Relaxed structures from a DFT study of an O vacancy in amorphous In-Ga-Zn oxide (In:Ga:Zn = 3:2:1)

They can include metastable forms and reference structures, such as a clean host or a free molecule. Learned potentials proposed many of the starting structures, and made any amorphous part.

A periodic cell (Ga24In36O101Zn12), relaxed in r2SCAN:
173
Lattice="12.9798 0 0 0 12.9798 0 0 0 12.9798" pbc="T T T"
O 2.357 3.285 0.008
O 1.857 6.72 0.049
O 6.411 6.66 0.049
O 3.618 11.199 0.141
O 4.496 5.003 0.36
Ga 10.018 1.073 0.545
In 8.272 7.565 0.482
In 8.083 3.318 0.584
O 0.516 9.198 0.585
In 10.927 5.04 0.679
O 8.173 1.1 0.799
In 4.568 2.938 0.766
O 4.25 8.565 0.816
Ga 0.901 3.701 1.076
O 8.91 5.479 1.126
Zn 4.039 12.957 1.087
O 10.171 2.849 1.227
O 12.054 6.796 1.182
O 11.12 12.778 1.23
In 9.832 10.819 1.354
In 0.209 0.408 1.486
Zn 2.819 7.483 1.538
Ga 5.68 5.834 1.629
Ga 4.614 10.122 1.676
O 0.756 11.424 1.838
O 9.378 8.664 1.857
O 0.051 2.361 2.021
O 2.403 0.438 2.116
O 6.727 4.143 2.078
O 5.352 11.819 2.06
O 5.402 1.456 2.166
In 7.087 0.121 2.354
O 1.49 4.884 2.398
In 0.034 9.47 2.637
O 3.963 3.464 2.744
O 4.13 6.38 2.651
O 8.345 11.472 2.676
O 11.449 4.787 2.887
O 6.766 6.777 2.885
O 3.148 10.423 2.915
O 11.145 10.424 2.909
In 0.022 6.244 3.041
O 1.564 7.852 3.007
In 11.279 2.742 3.149
O 5.676 9.486 3.225
Ga 3.111 4.964 3.274
In 8.163 5.248 3.307
Ga 1.749 11.894 3.447
In 3.368 1.635 3.522
Ga 10.086 8.189 3.539
Zn 6.136 2.83 3.564
O 10.34 0.888 3.776
O 0.144 0.09 3.9
O 11.925 7.969 3.854
In 7.506 10.14 4.112
In 4.618 11.396 4.15
O 7.455 1.326 4.176
In 5.308 7.621 4.195
In 11.278 12.018 4.176
O 9.504 6.523 4.317
O 9.335 3.634 4.351
O 0.891 10.452 4.366
In 2.482 9.088 4.553
O 3.028 12.749 4.622
Ga 9.115 1.784 4.779
O 1.867 2.47 4.816
O 9.176 9.176 4.818
O 6.678 4.272 4.928
Zn 10.929 5.172 4.854
O 6.459 11.81 4.888
O 4.847 1.864 5.033
O 3.213 4.981 5.115
Ga 0.423 1.416 5.161
O 12.965 5.586 5.19
O 12.024 2.614 5.264
Zn 12.705 7.514 5.704
O 6.598 8.52 5.681
O 3.928 10.207 5.73
In 6.382 0.564 6.034
Zn 8.444 7.735 6.027
In 1.416 4.168 6.119
In 5.007 3.712 6.166
O 1.552 8.05 6.153
O 11.151 11.48 6.162
Zn 3.089 1.113 6.306
In 8.29 4.105 6.419
In 3.448 6.749 6.412
O 9.367 1.952 6.613
O 1.046 0.66 6.797
O 10.451 4.755 6.78
O 11.159 7.768 6.844
O 7.867 6.107 6.925
O 6.577 2.378 7.052
O 3.267 2.96 7.128
O 4.487 0.001 7.262
Ga 4.274 11.122 7.284
O 7.854 12.574 7.299
In 11.285 2.848 7.364
Ga 5.889 8.723 7.37
In 10.657 9.755 7.543
In 12.601 12.224 7.492
O 2.202 5.556 7.63
Zn 1.529 9.291 7.601
O 8.571 9.284 7.654
O 0.373 3.181 7.773
O 5.067 5.168 7.765
Ga 10.874 6.243 7.846
O 4.113 8.227 7.769
Ga 9.507 0.297 7.925
O 5.933 10.508 7.893
O 11.33 0.822 8.138
O 12.786 10.21 8.093
O 2.727 10.725 8.21
Ga 7.826 10.962 8.257
Ga 6.716 5.836 8.402
O 7.928 3.994 8.568
Ga 1.021 1.73 8.727
O 9.795 11.523 8.668
Ga 7.219 2.286 8.781
O 6.522 7.706 8.763
In 3.251 4.126 8.887
O 12.21 5.825 9.012
Zn 1.034 6.382 8.991
Zn 4.365 0.862 9.051
O 9.65 6.627 9.198
O 8.699 1.271 9.34
O 1.57 8.206 9.291
O 0.786 12.817 9.288
O 2.734 1.943 9.495
O 10.756 3.37 9.528
In 8.309 8.294 9.652
O 10.716 9.021 9.695
Ga 2.174 11.648 9.679
O 5.894 1.649 9.82
In 3.609 8.338 9.789
O 7.851 10.35 10.097
In 9.089 4.844 10.219
In 12.83 9.509 10.177
O 1.525 4.922 10.291
O 7.179 5.761 10.274
O 3.684 12.436 10.327
O 0.28 2.14 10.511
Ga 9.804 2.109 10.536
In 12.467 4.263 10.605
Zn 10.046 10.829 10.586
O 4.136 4.15 10.716
Ga 10.753 7.285 10.768
O 1.66 10.41 10.921
In 12.415 0.196 11.021
O 4.757 9.589 10.979
O 11.899 11.207 11.065
O 4.32 6.958 11.207
O 12.47 7.754 11.283
O 10.745 5.497 11.476
Ga 4.573 11.339 11.516
In 2.302 1.712 11.575
O 8.823 3.273 11.563
In 5.799 5.045 11.57
O 9.14 7.838 11.577
O 10.627 1.024 11.728
Zn 6.014 1.207 11.689
In 2.81 5.3 11.931
Ga 7.439 10.746 11.886
O 6.201 12.14 11.884
Ga 5.306 8.208 12.311
O 1.03 0.132 12.449
O 9.17 11.09 12.407
O 4.139 1.214 12.528
O 6.285 3.065 12.459
O 12.677 4.228 12.787
O 6.841 9.248 12.787
Ga 0.211 7.501 12.935
In 1.531 10.913 12.935

A periodic cell (Ga24In36O101Zn12), relaxed in HSE06:
173
Lattice="12.9798 0 0 0 12.9798 0 0 0 12.9798" pbc="T T T"
O 2.344 3.3 0
O 1.864 6.732 0.034
O 6.413 6.661 0.076
O 3.612 11.212 0.15
O 4.503 4.997 0.361
In 8.284 7.561 0.445
Ga 10.021 1.085 0.529
In 8.088 3.321 0.575
O 0.522 9.208 0.596
In 10.93 5.044 0.68
O 8.179 1.107 0.796
In 4.579 2.943 0.772
O 4.25 8.586 0.826
Ga 0.89 3.704 1.075
O 8.918 5.481 1.115
Zn 4.031 12.967 1.101
O 10.164 2.85 1.224
O 12.072 6.783 1.173
O 11.12 12.793 1.209
In 9.813 10.826 1.359
In 0.2 0.409 1.484
Zn 2.817 7.483 1.541
Ga 5.681 5.827 1.644
Ga 4.6 10.133 1.701
O 9.385 8.654 1.825
O 0.761 11.439 1.828
O 0.044 2.355 2.008
O 2.402 0.45 2.135
O 6.745 4.134 2.083
O 5.341 11.822 2.087
O 5.41 1.459 2.157
In 7.082 0.127 2.33
O 1.487 4.89 2.39
O 4.12 6.372 2.645
In 0.019 9.484 2.631
O 8.302 11.461 2.646
O 3.946 3.454 2.734
O 11.474 4.772 2.871
O 6.739 6.737 2.937
O 3.143 10.435 2.933
O 11.144 10.462 2.892
In 0.023 6.248 3.031
O 1.553 7.867 3.01
In 11.278 2.734 3.136
O 5.66 9.479 3.242
Ga 3.106 4.958 3.272
In 8.165 5.236 3.302
Ga 1.748 11.912 3.44
In 3.365 1.642 3.536
Ga 10.062 8.159 3.512
Zn 6.152 2.812 3.573
O 10.355 0.879 3.791
O 11.908 7.975 3.825
O 0.147 0.098 3.901
In 7.483 10.149 4.094
O 7.463 1.292 4.171
In 5.291 7.618 4.209
In 4.604 11.396 4.172
In 11.305 12.018 4.19
O 9.341 3.625 4.323
O 9.516 6.497 4.283
O 0.877 10.465 4.34
In 2.455 9.11 4.552
O 3.03 12.755 4.62
Ga 9.116 1.785 4.766
O 1.871 2.468 4.834
Zn 10.943 5.155 4.838
O 9.124 9.146 4.765
O 6.438 11.785 4.92
O 4.853 1.864 5.029
O 6.701 4.231 4.956
O 3.203 4.982 5.112
Ga 0.421 1.42 5.167
O 12.019 2.611 5.25
O -0.001 5.593 5.176
Zn 12.696 7.519 5.68
O 6.568 8.498 5.7
O 3.894 10.214 5.74
In 6.384 0.553 6.031
Zn 8.414 7.744 6.03
In 1.435 4.171 6.123
In 5.031 3.691 6.188
O 1.539 8.078 6.156
O 11.192 11.448 6.158
Zn 3.082 1.107 6.314
In 8.316 4.104 6.42
In 3.41 6.777 6.382
O 9.351 1.983 6.597
O 1.035 0.647 6.788
O 10.473 4.756 6.775
O 7.883 6.092 6.923
O 11.179 7.775 6.858
O 6.556 2.337 7.07
O 3.281 2.961 7.139
In 11.288 2.846 7.346
Ga 4.274 11.114 7.295
O 7.86 12.569 7.292
O 4.48 12.97 7.269
Ga 5.88 8.7 7.39
In 12.598 12.233 7.501
O 2.22 5.559 7.628
Zn 1.525 9.291 7.635
O 8.595 9.29 7.639
In 10.677 9.756 7.56
O 0.375 3.164 7.747
O 5.1 5.123 7.785
Ga 10.888 6.243 7.845
O 4.121 8.182 7.797
Ga 9.498 0.296 7.929
O 5.933 10.49 7.891
O 11.311 0.824 8.087
O 12.79 10.229 8.123
O 2.741 10.716 8.24
Ga 7.832 10.954 8.241
Ga 6.735 5.817 8.404
O 7.945 3.979 8.556
Ga 1.028 1.749 8.745
O 9.796 11.523 8.656
Ga 7.223 2.282 8.781
O 6.565 7.69 8.761
In 3.284 4.14 8.879
O 12.215 5.838 9.025
Zn 1.047 6.376 9.003
Zn 4.368 0.861 9.061
O 9.658 6.617 9.193
O 8.707 1.276 9.337
O 1.58 8.206 9.318
O 0.786 12.837 9.287
O 2.736 1.955 9.514
O 10.77 3.372 9.525
In 8.34 8.303 9.631
O 10.713 9.022 9.691
Ga 2.166 11.657 9.685
O 5.904 1.643 9.825
In 3.609 8.328 9.804
O 7.859 10.348 10.082
In 9.095 4.842 10.215
In 12.815 9.531 10.196
O 1.523 4.921 10.302
O 7.179 5.716 10.274
O 3.675 12.437 10.337
O 0.279 2.145 10.513
Ga 9.812 2.119 10.527
In 12.467 4.27 10.612
Zn 10.037 10.844 10.583
O 4.136 4.189 10.711
Ga 10.761 7.276 10.759
O 1.624 10.445 10.936
In 12.427 0.207 11.038
O 4.725 9.591 10.992
O 11.885 11.236 11.042
O 4.332 6.969 11.221
O 12.455 7.789 11.3
O 10.749 5.496 11.47
Ga 4.563 11.34 11.524
In 2.299 1.728 11.584
O 8.832 3.277 11.558
In 5.795 5.056 11.582
O 9.14 7.823 11.551
O 10.635 1.035 11.714
Zn 6.003 1.215 11.691
In 2.808 5.296 11.937
Ga 7.436 10.738 11.87
O 6.195 12.125 11.885
Ga 5.3 8.215 12.325
O 9.159 11.074 12.414
O 1.032 0.153 12.455
O 4.131 1.234 12.54
O 6.29 3.08 12.467
O 12.662 4.221 12.787
O 6.851 9.229 12.751
Ga 0.218 7.514 12.936
In 1.539 10.918 12.946
